Relaxed point defects in CuPN2 (I-42d)

Each is one defect in a periodic cell, named by the atoms that it adds and removes. Nearby atoms may have rearranged, and its site needn't be the most stable one. Unless it was free, the lattice is the bulk crystal's, which may come from another functional.

One N vacancy (Cu24N47P24, charge -3), loosely relaxed in r2SCAN:
95
Lattice="4.4608 -4.4608 7.6918 -4.4608 4.4608 7.6918 -4.4608 -8.9215 0" pbc="T T T"
Cu -4.221 -8.802 0.216
Cu -4.208 -6.811 1.712
P -2.199 -4.418 1.921
Cu 0.032 -2.175 1.964
N -3.332 -5.161 2.88
N -1.111 -3.676 2.923
N -1.106 0.697 2.928
N -3.303 -9.761 3.01
Cu -2.307 -6.761 3.61
Cu -6.658 -6.712 3.824
P -4.453 -4.464 3.846
P -0.018 -4.452 3.867
Cu -2.243 -2.203 3.874
P 0.042 -0.073 3.855
N -3.72 -7.828 4.806
N -5.185 -5.591 4.787
N -0.766 -5.569 4.812
N -3.728 -3.335 4.788
N 0.719 -3.372 4.856
N -0.749 -1.13 4.866
P -4.461 -6.716 5.74
Cu -2.226 -8.934 5.766
P -0.014 -6.687 5.752
Cu -2.256 -4.452 5.769
Cu 2.259 -4.439 5.79
P -4.513 -2.251 5.786
P -0.006 -2.246 5.798
Cu -2.267 -0.025 5.766
Cu -6.773 -4.382 6.009
N -1.101 -11.862 6.694
N -5.576 -7.477 6.681
N -1.116 -7.419 6.732
N -3.354 -5.978 6.716
N 1.104 -5.95 6.721
N -5.6 -2.96 6.712
N -3.355 -1.509 6.721
N -3.327 2.937 6.723
N -1.123 -2.979 6.762
N 1.112 -1.513 6.756
Cu 0.032 -8.973 7.648
Cu -4.509 -4.427 7.621
P -2.19 -11.155 7.685
P -6.651 -6.729 7.686
P -2.242 -6.694 7.683
P 2.225 -6.673 7.69
Cu 0.012 -4.462 7.715
P -2.26 -2.236 7.695
Cu -4.47 0.017 7.693
Cu 0.003 -0.011 7.703
P -6.844 -2.291 7.966
N -5.879 -5.686 8.635
N -1.519 -5.571 8.647
N 2.964 -5.572 8.641
N -2.967 1.081 8.63
N -1.496 -10.028 8.652
N -2.958 -7.809 8.659
N 1.484 -7.766 8.667
N -2.982 -3.345 8.658
N 1.536 -3.342 8.66
N -1.513 -1.13 8.664
N -5.895 -1 8.659
P -6.822 -4.391 9.33
P -2.221 -8.933 9.614
Cu -4.458 -6.713 9.606
Cu -0.013 -6.681 9.602
P -2.258 -4.458 9.616
P 2.268 -4.463 9.624
Cu 0.012 -2.238 9.611
P -2.251 -0.01 9.621
Cu -4.519 -2.25 9.653
N -3.342 -9.659 10.58
N -1.118 -8.195 10.58
N -3.355 -5.182 10.581
N 1.112 -5.186 10.557
N -5.612 -3.726 10.551
N -1.118 -3.727 10.561
N -3.36 -0.726 10.596
N -1.121 0.703 10.579
P -4.454 -8.913 11.546
Cu -2.237 -6.679 11.511
P -0.002 -4.465 11.526
P -4.526 -4.429 11.497
Cu -2.196 2.196 11.526
Cu -2.234 -2.236 11.553
N -3.728 -7.796 12.481
N -5.21 -5.567 12.466
N -0.721 -5.573 12.476
N -3.75 -3.324 12.481
N 0.728 -3.338 12.481
N -0.721 -1.11 12.507
P -4.421 -6.629 13.446
Cu -2.2 -4.436 13.448
P 0.008 -2.23 13.463
N -3.292 -5.869 14.293
N -1.125 -2.94 14.408

One N vacancy (Cu24N47P24, charge +1), loosely relaxed in r2SCAN:
95
Lattice="4.4608 -4.4608 7.6918 -4.4608 4.4608 7.6918 -4.4608 -8.9215 0" pbc="T T T"
Cu -4.163 -6.867 1.862
P -2.246 -4.449 1.889
Cu -0.027 -2.223 1.927
N -3.364 -5.217 2.84
N -1.129 -3.74 2.865
N -1.045 0.72 2.858
N -3.349 -9.801 3.03
Cu -2.257 -6.711 3.739
P -4.47 -4.472 3.836
P -0.027 -4.483 3.836
Cu -2.229 -2.242 3.831
Cu -2.208 2.197 3.845
Cu 2.21 -2.337 3.926
P -0.012 -0.041 3.905
N -3.732 -7.82 4.827
N -5.201 -5.587 4.8
N -0.778 -5.586 4.793
N -3.727 -3.356 4.791
N 0.703 -3.378 4.82
N -0.768 -1.129 4.865
P -4.457 -2.224 5.739
Cu -2.239 -8.919 5.802
P -4.468 -6.695 5.779
P -0.024 -6.682 5.763
Cu -2.246 -4.462 5.763
Cu 2.242 -4.422 5.778
P -0.01 -2.26 5.8
Cu -2.239 0.001 5.798
Cu -6.677 -4.454 5.858
N -5.585 -7.432 6.74
N -1.131 -7.415 6.729
N 1.112 -5.953 6.708
N -3.37 -5.946 6.747
N -5.61 -2.929 6.691
N -3.35 -1.506 6.723
N 1.144 -1.536 6.728
N -1.016 -11.895 6.773
N -1.123 -2.991 6.757
N -3.349 3.007 6.785
P -6.795 -2.172 7.592
P -2.187 -11.162 7.701
Cu -0.02 -8.923 7.667
P -2.246 -6.684 7.697
P 2.233 -6.667 7.682
Cu 0.016 -4.471 7.719
Cu -4.589 -4.438 7.721
P -2.245 -2.246 7.698
Cu -4.472 -0.005 7.669
Cu 0.017 -0.028 7.71
P -2.233 2.205 7.714
Cu -8.338 -4.085 7.88
N 1.484 -7.791 8.631
N 2.989 -5.574 8.633
N -5.986 -1.1 8.586
N -1.464 -10.042 8.66
N -2.963 -7.815 8.656
N -5.957 -5.629 8.717
N -1.51 -5.571 8.66
N -2.999 -3.345 8.659
N 1.536 -3.348 8.657
N -1.506 -1.127 8.65
N -2.983 1.094 8.659
P -2.22 -8.937 9.61
Cu -4.452 -6.712 9.624
Cu 0.004 -6.676 9.602
P -2.242 -4.451 9.616
P 2.268 -4.472 9.6
Cu -4.582 -2.25 9.56
Cu 0.015 -2.239 9.613
P -2.246 -0.026 9.618
P -6.814 -4.548 9.662
N -3.337 -9.667 10.576
N -1.116 -8.193 10.576
N -3.368 -5.181 10.57
N 1.147 -5.177 10.582
N -5.651 -3.749 10.554
N -1.114 -3.716 10.572
N -3.368 -0.76 10.571
N -1.121 0.717 10.572
P -4.45 -8.923 11.531
Cu -2.222 -6.676 11.5
P -4.505 -4.453 11.511
P 0.022 -4.436 11.528
Cu -2.223 -2.227 11.55
N -3.716 -7.788 12.471
N -5.248 -5.583 12.453
N -0.719 -5.558 12.478
N -3.775 -3.332 12.469
N 0.75 -3.318 12.508
N -0.722 -1.09 12.523
P -4.465 -6.661 13.403
Cu -2.227 -4.358 13.351
P 0.01 -2.202 13.475
N -3.335 -5.808 14.255
N -1.108 -2.958 14.415

One N vacancy (Cu24N47P24, charge -1), loosely relaxed in r2SCAN:
95
Lattice="4.4608 -4.4608 7.6918 -4.4608 4.4608 7.6918 -4.4608 -8.9215 0" pbc="T T T"
Cu -4.043 -6.86 1.749
P -2.217 -4.424 1.885
Cu -0.018 -2.211 1.923
N -3.338 -5.199 2.842
N -1.126 -3.708 2.89
N -1.044 0.698 2.876
N -3.345 -9.86 3.102
Cu -2.274 -6.742 3.711
Cu -6.651 -6.73 3.829
P -4.454 -4.477 3.835
P -0.034 -4.473 3.852
Cu -2.241 -2.229 3.85
P -0.002 -0.076 3.91
N -3.734 -7.837 4.832
N -5.19 -5.596 4.789
N -0.797 -5.576 4.801
N -3.735 -3.355 4.801
N 0.693 -3.391 4.852
N -0.781 -1.135 4.894
P -0.032 -6.68 5.749
Cu -2.233 -8.924 5.805
P -4.465 -6.706 5.769
Cu -2.259 -4.453 5.78
Cu 2.275 -4.408 5.773
P -0.014 -2.265 5.813
P -4.478 -2.224 5.758
Cu -2.259 0.01 5.793
Cu -6.697 -4.425 5.897
N -5.577 -7.447 6.73
N -1.13 -7.411 6.73
N -3.374 -5.953 6.745
N 1.105 -5.944 6.698
N -5.63 -2.9 6.699
N -3.349 -1.511 6.723
N 1.135 -1.533 6.743
N -1.021 -11.87 6.76
N -1.125 -2.994 6.777
N -3.323 2.979 6.764
P -6.856 -2.125 7.643
P -2.175 -11.156 7.696
Cu -0.004 -8.932 7.669
P -2.249 -6.684 7.693
P 2.229 -6.658 7.671
Cu 0.021 -4.472 7.726
Cu -4.635 -4.406 7.728
P -2.26 -2.247 7.703
Cu -4.447 0.035 7.672
Cu 0.01 -0.026 7.72
P -2.209 2.196 7.721
Cu -8.435 -4.23 7.882
N 1.482 -7.762 8.642
N 2.988 -5.566 8.623
N -5.942 -1.004 8.559
N -1.46 -10.039 8.661
N -2.953 -7.819 8.657
N -5.942 -5.68 8.739
N -1.518 -5.569 8.658
N -3.004 -3.346 8.665
N 1.55 -3.344 8.658
N -1.517 -1.135 8.66
N -2.98 1.081 8.654
P -2.209 -8.938 9.613
Cu -4.434 -6.727 9.611
Cu -0.002 -6.67 9.597
P -6.9 -4.583 9.639
P -2.254 -4.451 9.619
P 2.284 -4.466 9.607
Cu -4.643 -2.281 9.559
Cu 0.019 -2.236 9.605
P -2.258 -0.032 9.628
N -5.674 -3.777 10.544
N -3.329 -9.665 10.577
N -1.107 -8.196 10.578
N -3.364 -5.178 10.579
N 1.145 -5.175 10.568
N -1.11 -3.717 10.56
N -3.382 -0.759 10.583
N -1.121 0.688 10.573
P -4.442 -8.916 11.534
Cu -2.22 -6.677 11.498
P -4.528 -4.449 11.497
P 0.022 -4.44 11.521
Cu -2.222 -2.233 11.561
Cu -2.199 2.079 11.615
N -5.251 -5.579 12.449
N -3.795 -3.316 12.446
N -3.716 -7.779 12.469
N -0.706 -5.559 12.465
N 0.751 -3.318 12.491
N -0.705 -1.091 12.519
Cu -2.181 -4.334 13.347
P -4.447 -6.63 13.406
P 0.023 -2.205 13.471
N -3.32 -5.759 14.2
N -1.113 -2.929 14.401

One N vacancy (Cu24N47P24, charge -2, atomic moments summing to 0.6 μB), loosely relaxed in r2SCAN:
95
Lattice="4.4608 -4.4608 7.6918 -4.4608 4.4608 7.6918 -4.4608 -8.9215 0" pbc="T T T"
Cu -4.217 -6.722 1.853
P -2.228 -4.453 1.889
Cu -0.013 -2.214 1.92
N -3.334 -5.161 2.893
N -1.118 -3.725 2.877
N -1.075 0.684 2.903
N -3.342 -9.855 3.087
Cu -2.29 -6.76 3.716
Cu -6.646 -6.718 3.826
P -0.034 -4.484 3.846
Cu -2.232 -2.23 3.838
P -4.453 -4.453 3.854
P 0 -0.078 3.898
N -3.74 -7.839 4.829
N -5.19 -5.581 4.804
N -0.795 -5.582 4.8
N 0.695 -3.402 4.849
N -3.721 -3.329 4.799
N -0.771 -1.147 4.884
P -0.032 -6.689 5.747
Cu -2.231 -8.925 5.795
P -4.467 -6.706 5.768
Cu -2.259 -4.451 5.781
Cu 2.282 -4.415 5.786
P -0.008 -2.271 5.805
P -4.465 -2.201 5.758
Cu -2.242 0.012 5.781
Cu -6.708 -4.421 5.911
N -1.025 -11.865 6.746
N -5.569 -7.459 6.728
N -1.132 -7.413 6.729
N -3.372 -5.955 6.74
N 1.106 -5.959 6.7
N -5.6 -2.879 6.677
N -3.322 -1.487 6.713
N 1.134 -1.537 6.739
N -1.118 -2.996 6.774
N -3.314 2.943 6.765
P -2.171 -11.16 7.691
Cu -0.002 -8.942 7.668
P -2.25 -6.683 7.688
P 2.23 -6.677 7.678
Cu 0.023 -4.477 7.72
Cu -4.674 -4.392 7.704
P -6.936 -2.183 7.65
P -2.253 -2.241 7.696
Cu -4.476 -0.012 7.707
Cu 0.015 -0.03 7.713
P -2.209 2.181 7.722
Cu -8.251 -3.953 7.943
N 1.48 -7.785 8.641
N 2.974 -5.589 8.631
N -5.976 -1.068 8.584
N -1.487 -10.024 8.656
N -2.954 -7.812 8.658
N -5.923 -5.721 8.748
N -1.519 -5.568 8.652
N 1.557 -3.351 8.652
N -2.998 -3.344 8.653
N -1.507 -1.142 8.666
N -2.98 1.059 8.652
Cu -4.634 -2.296 9.527
P -2.218 -8.931 9.619
Cu -4.423 -6.741 9.616
Cu -0.002 -6.678 9.594
P -6.892 -4.578 9.607
P 2.287 -4.48 9.601
P -2.254 -4.448 9.611
Cu 0.03 -2.243 9.599
P -2.257 -0.042 9.632
N -5.669 -3.781 10.525
N -3.335 -9.667 10.579
N -1.116 -8.19 10.586
N -3.359 -5.173 10.572
N 1.133 -5.178 10.552
N -1.11 -3.712 10.55
N -3.373 -0.772 10.59
N -1.125 0.675 10.581
P -4.445 -8.923 11.544
Cu -2.223 -6.671 11.501
P -4.534 -4.449 11.483
P 0.024 -4.435 11.51
Cu -2.216 -2.241 11.571
Cu -2.206 2.08 11.605
N -5.254 -5.581 12.432
N -3.8 -3.321 12.44
N -3.721 -7.778 12.457
N -0.697 -5.548 12.454
N 0.752 -3.321 12.483
N -0.7 -1.102 12.531
P -4.443 -6.625 13.398
Cu -2.167 -4.335 13.354
P 0.035 -2.218 13.487
N -3.324 -5.742 14.177
N -1.11 -2.946 14.408

One N vacancy (Cu24N47P24, charge -4, atomic moments summing to 0.7 μB), loosely relaxed in r2SCAN:
95
Lattice="4.4608 -4.4608 7.6918 -4.4608 4.4608 7.6918 -4.4608 -8.9215 0" pbc="T T T"
Cu -4.404 -8.759 0.112
Cu -4.446 -6.821 1.861
P -2.193 -4.45 1.935
Cu 0.028 -2.236 1.963
N -3.351 -9.728 2.932
N -3.313 -5.144 2.908
N -1.072 -3.71 2.902
N -1.131 0.721 2.933
Cu -2.322 -6.789 3.591
Cu -6.665 -6.675 3.842
Cu -2.169 -2.186 3.841
P 0.038 -0.049 3.846
P 0.028 -4.463 3.857
P -4.417 -4.447 3.852
N -3.623 -3.309 4.716
N -3.716 -7.837 4.813
N -5.143 -5.583 4.781
N -0.688 -5.564 4.827
N 0.76 -3.343 4.821
N -0.734 -1.12 4.851
Cu -2.209 -8.924 5.729
P -4.441 -6.698 5.737
Cu -2.224 -4.481 5.733
P 0.038 -6.694 5.764
Cu 2.254 -4.453 5.784
P -4.454 -2.315 5.773
P 0.011 -2.243 5.777
Cu -2.242 -0.006 5.769
Cu -6.844 -4.337 6.036
N -5.47 -3.106 6.608
N -3.308 2.885 6.644
N -1.133 -11.86 6.702
N -5.548 -7.456 6.694
N -1.096 -7.413 6.732
N -3.329 -5.973 6.71
N 1.131 -5.942 6.748
N -1.093 -2.982 6.745
N -3.305 -1.515 6.7
N 1.107 -1.496 6.75
P -2.219 -11.136 7.694
Cu -4.457 -8.912 7.711
Cu 0.003 -8.92 7.65
P -2.227 -6.689 7.679
P 2.25 -6.686 7.699
Cu 0.012 -4.464 7.707
Cu -4.502 -4.418 7.735
P -2.229 -2.24 7.686
Cu -4.509 -0.127 7.716
P -2.215 2.201 7.651
P -7.176 -2.345 8.157
N -6.002 -5.607 8.598
N -1.5 -5.576 8.649
N 2.971 -5.563 8.641
N -2.965 1.069 8.6
N -1.525 -10.014 8.665
N -2.957 -7.786 8.665
N 1.515 -7.768 8.684
N -2.931 -3.347 8.656
N 1.515 -3.335 8.662
N -5.996 -1.095 8.674
N -1.485 -1.128 8.657
P -7.119 -4.367 9.174
P -2.227 -8.902 9.631
Cu -0.009 -6.697 9.578
Cu -4.532 -6.576 9.573
P -2.241 -4.465 9.622
P 2.252 -4.462 9.616
Cu -4.537 -2.249 9.586
Cu 0.008 -2.229 9.633
P -2.234 -0.004 9.599
N 1.122 -5.196 10.547
N -3.347 -9.635 10.591
N -1.111 -8.185 10.596
N -3.314 -5.192 10.608
N -1.097 -3.743 10.564
N -5.495 -3.64 10.63
N -3.32 -0.733 10.583
N -1.112 0.729 10.556
Cu -6.621 -6.634 11.443
P -4.471 -8.898 11.547
P 0.004 -4.495 11.528
P -4.469 -4.383 11.524
Cu -2.234 -6.685 11.566
Cu -2.228 -2.245 11.559
N -3.761 -7.782 12.488
N -0.685 -5.606 12.479
N -5.187 -5.543 12.481
N 0.727 -3.36 12.465
N -0.728 -1.12 12.493
N -3.642 -3.357 12.576
P 0.005 -2.254 13.441
P -4.444 -6.621 13.459
Cu -2.12 -4.567 13.568
N -3.356 -5.897 14.388
N -1.104 -2.957 14.422

One P vacancy (Cu24N48P23, charge -5), loosely relaxed in r2SCAN:
95
Lattice="4.4608 -4.4608 7.6918 -4.4608 4.4608 7.6918 -4.4608 -8.9215 0" pbc="T T T"
Cu 0.001 -0.001 0.094
P -2.23 -4.463 1.912
Cu -0.315 -1.816 2.448
Cu -4.146 -7.132 2.453
N -3.154 -9.824 2.829
N -3.369 -5.167 2.837
N -1.091 -3.763 2.839
N -1.315 0.895 2.842
P -4.469 -4.453 3.818
P 0.01 -4.472 3.82
Cu -2.131 -6.685 3.888
Cu -2.326 -2.232 3.898
N -3.569 -7.594 4.798
N -0.71 -5.603 4.781
N -5.173 -5.492 4.837
N 0.715 -3.432 4.837
N -3.748 -3.32 4.777
N -0.885 -1.324 4.803
Cu -2.679 -9.216 5.216
Cu -1.79 0.291 5.218
P -4.331 -6.646 5.724
Cu -6.698 -4.471 5.733
Cu 2.238 -4.454 5.733
P -0.129 -2.28 5.726
P -0.012 -6.694 5.794
Cu -2.23 -4.464 5.761
P -4.447 -2.232 5.793
N -1.144 -11.887 6.737
N -5.499 -7.386 6.662
N 1.137 -5.958 6.714
N -5.598 -2.967 6.71
N 1.039 -1.544 6.666
N -3.316 2.961 6.738
N -1.085 -7.367 6.795
N -3.32 -5.843 6.819
N -1.14 -3.085 6.818
N -3.376 -1.56 6.797
P -6.604 -6.708 7.646
P 2.145 -2.219 7.648
Cu 0.002 -0.002 7.551
Cu -0.035 -8.926 7.69
P -2.227 -6.648 7.705
P 2.239 -6.645 7.719
Cu -0.03 -4.547 7.704
Cu -4.429 -4.376 7.703
P -6.699 -2.278 7.717
P -2.233 -2.279 7.705
Cu -4.42 0.004 7.69
N -5.83 -5.581 8.537
N 1.371 -3.342 8.54
N -1.587 -9.999 8.56
N -2.984 -7.772 8.645
N 1.512 -7.799 8.639
N -1.476 -1.154 8.645
N -5.971 -1.122 8.633
N -2.869 1.076 8.561
N -1.497 -5.579 8.732
N 2.901 -5.51 8.663
N -7.358 -3.412 8.663
N -2.963 -3.346 8.734
P -2.25 -8.924 9.557
Cu -4.462 -6.689 9.612
Cu 0.037 -6.706 9.648
P -6.642 -4.597 9.628
P 2.18 -4.33 9.631
Cu -4.499 -2.221 9.647
Cu 0.003 -2.235 9.614
P -2.21 -0.003 9.557
P -2.231 -4.464 9.672
N -1.135 -8.194 10.54
N 1.024 -5.157 10.532
N -5.489 -3.77 10.536
N -3.326 -0.733 10.538
N -3.356 -9.63 10.561
N -3.315 -5.226 10.642
N -1.149 -3.701 10.645
N -1.106 0.705 10.563
Cu -2.227 -11.053 11.473
P 0 -0.001 11.54
Cu -2.231 2.135 11.468
Cu -2.204 -6.721 11.557
P -4.461 -4.475 11.565
P -0.001 -4.45 11.564
Cu -2.253 -2.201 11.557
N -3.745 -7.804 12.512
N -5.178 -5.565 12.546
N -0.736 -5.565 12.538
N -3.722 -3.357 12.535
N 0.718 -3.356 12.542
N -0.714 -1.118 12.514
P -4.489 -6.693 13.491
Cu -2.229 -4.463 13.512
P 0.028 -2.232 13.49
N -3.364 -5.989 14.465
N -1.097 -2.937 14.463

One P vacancy (Cu24N48P23, charge -4, atomic moments summing to 0.9 μB), loosely relaxed in r2SCAN:
95
Lattice="4.4608 -4.4608 7.6918 -4.4608 4.4608 7.6918 -4.4608 -8.9215 0" pbc="T T T"
Cu -4.455 -8.924 0.107
P -2.23 -4.464 1.93
Cu -4.082 -7.374 2.691
Cu -0.384 -1.468 2.724
N -3.073 -9.806 2.894
N -3.372 -5.148 2.856
N -1.092 -3.784 2.857
N -1.369 0.879 2.861
P 0.019 -4.486 3.808
P -4.481 -4.438 3.811
Cu -2.071 -6.672 3.863
Cu -2.391 -2.237 3.85
N -3.59 -7.529 4.725
N -0.878 -1.381 4.735
N -0.69 -5.608 4.79
N -5.205 -5.476 4.826
N 0.74 -3.442 4.817
N -3.763 -3.314 4.787
Cu -2.854 -9.219 5.13
Cu -1.715 0.257 5.206
P -4.362 -6.613 5.708
Cu -6.713 -4.459 5.741
Cu 2.251 -4.467 5.734
P -0.101 -2.313 5.707
P 0.009 -6.705 5.799
Cu -2.23 -4.469 5.757
P -4.47 -2.223 5.799
N -5.511 -7.381 6.641
N 1.047 -1.543 6.635
N -1.139 -11.894 6.737
N 1.146 -5.961 6.729
N -5.605 -2.968 6.728
N -3.32 2.964 6.743
N -1.082 -7.384 6.776
N -3.319 -5.864 6.784
N -1.149 -3.062 6.775
N -3.381 -1.543 6.78
Cu -4.457 -8.923 7.513
P -6.613 -6.706 7.649
P 2.153 -2.218 7.638
Cu -0.027 -8.922 7.699
P -2.224 -6.664 7.684
P 2.249 -6.652 7.732
Cu -0.046 -4.537 7.671
Cu -4.417 -4.386 7.686
P -6.706 -2.277 7.735
P -2.237 -2.262 7.685
Cu -4.429 -0.003 7.709
N -5.82 -5.584 8.535
N 1.354 -3.338 8.521
N -1.584 -10.011 8.56
N -2.987 -7.782 8.623
N -1.471 -1.143 8.62
N -2.875 1.088 8.571
N 1.518 -7.797 8.654
N -1.497 -5.578 8.699
N 2.91 -5.51 8.69
N -7.364 -3.415 8.699
N -2.959 -3.345 8.702
N -5.977 -1.129 8.653
P -2.252 -8.927 9.547
Cu -4.447 -6.696 9.607
Cu 0.02 -6.709 9.636
P -6.594 -4.59 9.629
P -2.228 -4.463 9.645
P 2.136 -4.331 9.609
Cu -4.481 -2.22 9.638
Cu -0.008 -2.228 9.606
P -2.206 -0.002 9.551
N -3.358 -9.636 10.548
N -1.144 -8.186 10.528
N 1 -5.16 10.526
N -5.455 -3.763 10.54
N -3.315 -0.743 10.529
N -3.304 -5.227 10.623
N -1.154 -3.697 10.626
N -1.095 0.7 10.55
Cu -2.266 -11.062 11.499
Cu -2.211 -6.723 11.548
P 0.005 -0.006 11.536
Cu -2.16 2.122 11.501
P -4.429 -4.482 11.572
P -0.026 -4.445 11.566
Cu -2.245 -2.201 11.55
N -3.74 -7.811 12.513
N -5.153 -5.568 12.542
N -0.758 -5.562 12.537
N -3.695 -3.362 12.54
N 0.708 -3.36 12.541
N -0.713 -1.12 12.514
P -4.48 -6.695 13.49
Cu -2.228 -4.466 13.538
P 0.024 -2.234 13.492
N -3.369 -5.997 14.482
N -1.09 -2.937 14.479

One interstitial N atom (Cu24N49P24, charge +1), loosely relaxed in r2SCAN:
97
Lattice="4.4608 -4.4608 7.6918 -4.4608 4.4608 7.6918 -4.4608 -8.9215 0" pbc="T T T"
N -4.069 -7.817 0.967
P -2.217 -4.462 1.919
Cu 0.007 -2.234 1.938
Cu -4.734 -6.593 2.192
N -3.327 -9.652 2.876
N -3.342 -5.219 2.867
N -1.12 -3.734 2.895
N -1.18 0.706 2.974
Cu -2.199 -6.699 3.843
P 0.006 -4.466 3.842
P -4.442 -4.445 3.838
Cu -2.215 -2.214 3.834
P 0.009 -0.012 3.855
N -3.717 -7.804 4.797
N -5.174 -5.56 4.805
N -0.717 -5.588 4.804
N 0.745 -3.351 4.801
N -3.686 -3.338 4.781
N -0.72 -1.134 4.801
P -4.402 -2.217 5.735
Cu -2.223 -8.927 5.763
P -4.447 -6.69 5.764
P 0.014 -6.694 5.776
Cu -6.66 -4.465 5.772
Cu -2.21 -4.47 5.769
Cu 2.2 -4.493 5.758
P 0.003 -2.242 5.765
Cu -2.213 -0.007 5.781
N -1.181 -11.857 6.635
N -5.576 -7.425 6.707
N -1.109 -7.428 6.724
N -3.335 -5.954 6.721
N 1.119 -5.959 6.745
N -5.514 -2.954 6.694
N -1.106 -2.976 6.728
N -3.314 -1.49 6.723
N 1.095 -1.484 6.728
N -3.342 2.973 6.744
P -6.571 -2.15 7.625
P -2.247 -11.133 7.673
Cu -4.464 -8.911 7.686
Cu 0.002 -8.929 7.682
P -6.673 -6.703 7.692
P -2.22 -6.682 7.683
P 2.222 -6.708 7.702
Cu -4.436 -4.464 7.681
Cu 0.01 -4.452 7.692
P -2.211 -2.231 7.693
Cu -4.408 0.035 7.673
N -1.522 -10.001 8.619
N 1.492 -7.832 8.646
N -1.483 -5.569 8.642
N -5.894 -1.076 8.642
N -2.969 -7.781 8.651
N -5.897 -5.618 8.657
N 2.941 -5.609 8.686
N -7.199 -3.349 8.654
N -2.954 -3.344 8.651
N 1.524 -3.342 8.651
N -1.48 -1.114 8.658
N -2.947 1.12 8.663
P -2.238 -8.898 9.602
Cu -0.001 -6.699 9.602
P -2.211 -4.457 9.609
P 2.214 -4.474 9.627
Cu -4.436 -2.237 9.618
Cu 0.014 -2.233 9.622
P -2.217 -0.004 9.621
Cu -4.426 -6.709 9.653
P -6.572 -4.55 9.685
N -3.338 -9.645 10.572
N -1.103 -8.183 10.566
N -3.305 -5.201 10.585
N 1.092 -5.205 10.564
N -5.512 -3.743 10.611
N -1.107 -3.714 10.576
N -3.341 -0.736 10.57
N -1.112 0.734 10.594
Cu -2.252 -11.122 11.55
P -4.45 -8.919 11.541
Cu -6.675 -6.67 11.523
Cu -2.21 -6.702 11.536
P 0.002 -4.454 11.53
Cu -2.223 -2.219 11.531
P -4.389 -4.463 11.569
N -3.71 -7.812 12.511
N -5.153 -5.561 12.509
N -0.713 -5.572 12.494
N -3.678 -3.342 12.525
N 0.745 -3.347 12.497
N -0.719 -1.121 12.5
P -4.442 -6.688 13.459
Cu -2.197 -4.482 13.482
P 0.009 -2.245 13.458
N -3.323 -5.971 14.439
N -1.109 -2.965 14.427
Cu -0.274 -0.1 15.105

One interstitial N atom (Cu24N49P24, charge -1), loosely relaxed in r2SCAN:
97
Lattice="4.4608 -4.4608 7.6918 -4.4608 4.4608 7.6918 -4.4608 -8.9215 0" pbc="T T T"
N -0.93 -3.358 0.976
P -2.122 -4.315 1.844
Cu -4.412 -6.645 1.97
Cu -0.026 -2.143 2.041
N -3.354 -9.673 2.885
N -3.307 -5.167 2.852
N -1.112 0.75 2.887
N -1.233 -3.718 3.192
Cu -6.672 -6.66 3.842
Cu -2.201 -6.622 3.81
P -4.419 -4.466 3.805
P -4.46 -8.899 3.852
P 0.001 -4.441 3.925
Cu 2.233 -2.235 3.868
Cu -2.287 -2.149 3.871
N -3.701 -7.795 4.791
N -5.17 -5.57 4.788
N -3.732 -3.354 4.818
N -0.713 -1.094 4.824
N -0.679 -5.596 4.863
N 0.771 -3.329 4.865
P -4.437 -6.678 5.743
Cu -2.23 -0.003 5.747
Cu -2.228 -8.917 5.788
P 0.055 -6.706 5.821
Cu -6.697 -4.497 5.762
Cu -2.21 -4.475 5.769
Cu 2.238 -4.531 5.821
P -4.478 -2.256 5.753
P 0.008 -2.213 5.793
N -1.138 -11.88 6.729
N -5.556 -7.415 6.688
N -1.127 -7.429 6.72
N -3.342 -5.952 6.726
N -5.602 -2.979 6.711
N -1.118 -2.952 6.738
N -3.363 -1.495 6.731
N -3.369 2.916 6.722
N 1.168 -6.009 6.777
N 1.109 -1.47 6.754
Cu -4.485 -0.095 7.583
P -2.237 -11.136 7.702
Cu -0.053 -8.96 7.676
Cu -4.469 -8.901 7.694
P -6.665 -6.701 7.665
P -2.223 -6.688 7.681
Cu -4.458 -4.453 7.674
Cu 0.061 -4.512 7.657
P -6.718 -2.258 7.698
P -2.232 -2.228 7.703
P 2.344 -6.855 7.791
N -5.952 -5.561 8.624
N -1.511 -5.556 8.64
N 2.951 -5.503 8.637
N -7.465 -3.395 8.624
N -2.823 1.117 8.637
N -1.502 -10.032 8.664
N -2.96 -7.795 8.654
N 1.246 -7.812 8.662
N -2.983 -3.336 8.656
N 1.476 -3.302 8.675
N -5.987 -1.2 8.668
N -1.498 -1.128 8.673
P -2.218 -8.906 9.618
Cu -4.462 -6.689 9.615
Cu -0.056 -6.649 9.624
P -6.699 -4.471 9.597
P -2.246 -4.458 9.61
P 2.227 -4.435 9.601
Cu -4.474 -2.209 9.633
Cu -0.009 -2.22 9.618
P -2.213 0.019 9.623
N -3.341 -9.639 10.564
N -1.125 -8.182 10.597
N -3.368 -5.19 10.563
N 1.112 -5.182 10.556
N -5.605 -3.737 10.577
N -1.134 -3.729 10.576
N -3.375 -0.676 10.57
N -1.102 0.747 10.589
P -4.442 -8.904 11.53
Cu -2.235 -6.674 11.524
P -4.478 -4.455 11.536
P -0.003 -4.465 11.515
Cu -2.257 -2.193 11.51
N 0.761 -3.345 12.442
N -3.724 -7.794 12.502
N -5.205 -5.579 12.497
N -0.721 -5.583 12.485
N -3.733 -3.359 12.489
N -0.708 -1.099 12.462
Cu -2.289 -4.543 13.432
P -0.007 -2.252 13.397
P -4.479 -6.694 13.464
N -1.218 -2.995 14.144
N -3.364 -5.974 14.427
Cu -0.022 -0.033 15.354
